Relaxed structures from a DFT study of gaseous P(vinyl); name: vinylphosphorus

They can include metastable forms and fragments. An ion may have rearranged or come apart. Learned potentials proposed many of the starting structures.

The neutral form of P(vinyl) (2 C, 3 H and 1 P atoms, singlet), relaxed in ωB97X-D3(BJ):
6
pbc="F F F"
P -1.409 -0.533 0.435
C 0.343 -0.477 -0.221
C -0.385 0.719 0.283
H 0.503 -0.583 -1.292
H 1.142 -0.9 0.384
H -0.194 1.773 0.41

The cation of P(vinyl) (2 C, 3 H and 1 P atoms, charge +1, doublet), relaxed in ωB97X-D3(BJ):
6
pbc="F F F"
P 1.462 -0.093 1.382
C -0.126 -0.071 -0.708
C -0.07 0.1 0.651
H 0.76 -0.316 -1.289
H -1.061 0.034 -1.255
H -0.965 0.346 1.218

The anion of P(vinyl) (2 C, 3 H and 1 P atoms, charge -1, doublet), relaxed in ωB97X-D3(BJ):
6
pbc="F F F"
P -2.003 0.414 -0.783
C 0.72 0.238 0.124
C -0.529 -0.26 -0.055
H 1.501 -0.35 0.601
H 0.987 1.239 -0.205
H -0.677 -1.281 0.319
